Relaxed surfaces of Pb2SbI (R-3m)

Miller indices refer to the conventional cell with roughly a = 4.7 Å, c = 23.6 Å. A slab's termination, or an adsorbate's site, needn't be the most stable one. Unless it was free, the lattice is the bulk crystal's, which may come from another functional.

A (0001) slab (4 I, 8 Pb and 4 Sb atoms), relaxed in r2SCAN+rVV10:
16
Lattice="4.6014 0 0 0 7.9698 0 0 0 29.9455" pbc="T T F"
I 0 0.022 7.34
Pb 2.301 6.786 9.326
Pb 0 2.505 9.472
Sb 0 5.309 11.035
Sb 2.301 1.315 11.118
Pb 2.301 4.094 12.68
Pb 0 7.824 12.762
I 0 2.631 14.976
I 2.301 6.667 14.97
Pb 2.301 1.474 17.183
Pb 0 5.204 17.265
Sb 0 0.013 18.827
Sb 2.301 3.989 18.911
Pb 2.301 6.793 20.474
Pb 0 2.513 20.62
I 2.301 1.306 22.606

A (0001) slab (2 I, 4 Pb and 2 Sb atoms), relaxed in r2SCAN+rVV10 with the first 3 atoms held:
8
Lattice="4.6014 0 0 -2.3007 3.9849 0 0 0 27.7063" pbc="T T F"
Sb 2.301 1.328 11.091
Pb 0 0 12.734
I 0 2.657 14.973
I 0 0 7.4
Pb 0 2.657 9.266
Pb 2.301 1.328 16.911
Sb 0 0 18.724
Pb 0 2.657 20.247

A (10-14) slab (5 I, 10 Pb and 5 Sb atoms), relaxed in r2SCAN+rVV10:
20
Lattice="4.6014 0 0 0 9.407 0 0 0 27.9109" pbc="T T F"
Sb 2.301 7.196 7.299
I 2.301 2.452 7.415
Pb 0 5.175 7.514
Pb 0 9.311 7.632
Pb 2.301 7.379 10.369
I 0 4.763 10.643
Sb 0 0.052 10.683
Pb 2.301 2.133 10.796
Pb 0 0.135 13.779
Sb 2.301 2.251 13.955
I 2.301 6.954 13.955
Pb 0 4.367 14.132
Pb 2.301 2.369 17.115
Sb 0 4.449 17.228
I 0 9.145 17.268
Pb 2.301 6.53 17.542
Pb 0 4.597 20.279
Pb 0 8.734 20.397
I 2.301 2.05 20.496
Sb 2.301 6.713 20.612

A (10-17) slab (12 I, 24 Pb and 12 Sb atoms), relaxed in r2SCAN+rVV10:
48
Lattice="9.2028 0 0 -2.3007 12.1126 0 0 0 29.7432" pbc="T T F"
I -0.011 7.429 7.325
Pb 2.155 5.075 8.176
Pb 7.037 5.069 8.186
Sb 0 2.933 8.404
Sb 4.595 3.002 8.401
Pb 2.383 1.076 9.19
Pb 6.814 1.087 9.185
I 2.309 10.568 9.752
I 6.894 10.572 9.812
Pb -0.009 8.188 10.491
Pb 4.605 8.213 10.654
Sb 2.294 6.094 11.038
Sb 6.905 6.091 11.049
Pb 0.003 4.014 11.338
Pb 4.596 4.019 11.302
I 2.295 1.498 12.293
I 6.907 1.503 12.289
Pb 6.899 11.046 13.132
Pb 2.307 11.076 13.198
Sb -0.003 9.039 13.603
Sb 4.604 9.004 13.607
Pb 2.257 6.932 13.993
Pb 6.946 6.934 14.013
I 0.004 4.513 14.855
I 4.598 4.54 14.888
Pb 2.344 2.121 15.75
Pb 6.858 2.119 15.73
Sb -0.003 0.049 16.136
Sb 4.604 0.015 16.14
Pb -0.007 10.09 16.545
Pb 4.604 10.12 16.611
I 2.306 7.556 17.45
I 6.897 7.551 17.454
Pb 0.006 5.035 18.441
Pb 4.599 5.04 18.405
Sb 2.307 2.96 18.705
Sb 6.899 2.963 18.694
Pb -0.003 0.84 19.089
Pb 4.61 0.866 19.252
I 4.609 10.595 19.931
I -0.009 10.599 19.991
Pb 2.218 7.978 20.553
Pb 6.99 7.967 20.558
Sb 0.007 6.051 21.342
Sb 4.601 6.121 21.339
Pb 2.446 3.979 21.567
Pb 6.767 3.985 21.557
I 4.612 1.625 22.419

A (1 0 -1 10) slab (7 I, 14 Pb and 7 Sb atoms), relaxed in r2SCAN+rVV10:
28
Lattice="4.6014 0 0 0 15.3851 0 0 0 27.9791" pbc="T T F"
Pb 0 8.538 7.388
Sb 2.301 6.599 7.909
I 0 14.439 8.031
Pb 0 4.878 9.115
Pb 2.301 12.418 9.118
Sb 0 10.249 9.864
I 2.301 2.477 9.998
Pb 2.301 8.312 10.578
Pb 0 0.165 11.155
I 0 5.945 12.016
Sb 2.301 13.559 11.954
Pb 0 11.542 12.646
Pb 2.301 3.553 13.251
Sb 0 1.623 13.99
I 2.301 9.316 13.99
Pb 2.301 15.078 14.728
Pb 0 7.09 15.333
Sb 2.301 5.073 16.025
I 0 12.687 15.963
Pb 0 3.082 16.824
Pb 2.301 10.319 17.401
I 2.301 0.77 17.981
Sb 0 8.382 18.115
Pb 2.301 6.214 18.862
Pb 0 13.753 18.864
I 0 4.192 19.948
Sb 2.301 12.033 20.071
Pb 0 10.093 20.591
